Relaxed crystal structures

La2MgAl3 (R-3m), relaxed in r2SCAN:
{"group": "R-3m", "cell": {"a": 5.882, "c": 14.128}, "sites": [["La", "6c", 0, 0, 0.381], ["Mg", "3a", 0, 0, 0], ["Al", "9d", 0.5, 0, 0.5]]}

CaLaAl2 (Fm-3m), relaxed in r2SCAN:
{"group": "Fm-3m", "cell": {"a": 7.528}, "sites": [["La", "4a", 0, 0, 0], ["Ca", "4b", 0.5, 0.5, 0.5], ["Al", "8c", 0.25, 0.25, 0.25]]}

CaLaAl2 (Amm2), relaxed in r2SCAN:
{"group": "Amm2", "cell": {"a": 4.39, "b": 4.614, "c": 11.593}, "sites": [["La", "2a", 0, 0, 0.14], ["Ca", "2b", 0.5, 0, 0.8594], ["Al", "2a", 0, 0, 0.4333], ["Al", "2b", 0.5, 0, 0.5641]]}

La2TiAl3 (R-3m), relaxed in r2SCAN:
{"group": "R-3m", "cell": {"a": 5.862, "c": 13.938}, "sites": [["La", "6c", 0, 0, 0.3738], ["Ti", "3a", 0, 0, 0], ["Al", "9d", 0.5, 0, 0.5]]}

LiLaAl (Imma), relaxed in r2SCAN:
{"group": "Imma", "cell": {"a": 5.653, "b": 6.086, "c": 8.207}, "sites": [["La", "4e", 0, 0.25, 0.3563], ["Al", "4a", 0, 0, 0], ["Li", "4d", 0.25, 0.25, 0.75]]}

La2MgTiAl2 (C2/m), relaxed in r2SCAN:
{"group": "C2/m", "cell": {"a": 10.256, "b": 5.942, "c": 5.95, "beta": 126.32}, "sites": [["La", "4i", 0.3762, 0, 0.1202], ["Ti", "2a", 0, 0, 0], ["Mg", "2c", 0, 0, 0.5], ["Al", "4f", 0.25, 0.25, 0.5]]}

LaMgAl (Imma), relaxed in r2SCAN:
{"group": "Imma", "cell": {"a": 5.857, "b": 6.101, "c": 8.345}, "sites": [["La", "4e", 0, 0.25, 0.6391], ["Mg", "4c", 0.25, 0.25, 0.25], ["Al", "4a", 0, 0, 0]]}

CaLaAl2 (Amm2), relaxed in r2SCAN:
{"group": "Amm2", "cell": {"a": 5.731, "b": 9.347, "c": 7.849}, "sites": [["La", "4d", 0, 0.1693, 0.339], ["Ca", "4e", 0.5, 0.1802, 0.6427], ["Al", "2a", 0, 0, 0.6968], ["Al", "2b", 0.5, 0, 0.2913], ["Al", "4c", 0.2426, 0, -0.0071]]}

CaLaAl2 (P21/m), relaxed in r2SCAN:
{"group": "P2_1/m", "cell": {"a": 6.12, "b": 5.686, "c": 6.129, "beta": 101.08}, "sites": [["La", "2e", 0.5089, 0.25, 0.166], ["Ca", "2e", 0.1632, 0.25, 0.5457], ["Al", "2e", 0.6989, 0.25, 0.6969], ["Al", "2a", 0, 0, 0]]}

CaLaAl2 (Ama2), relaxed in r2SCAN:
{"group": "Ama2", "cell": {"a": 5.726, "b": 7.777, "c": 9.408}, "sites": [["La", "4b", 0.25, 0.3448, 0.18], ["Ca", "4b", 0.25, 0.3536, 0.8179], ["Al", "4b", 0.25, 0.7011, 0.0047], ["Al", "4a", 0, 0, 0.0044]]}
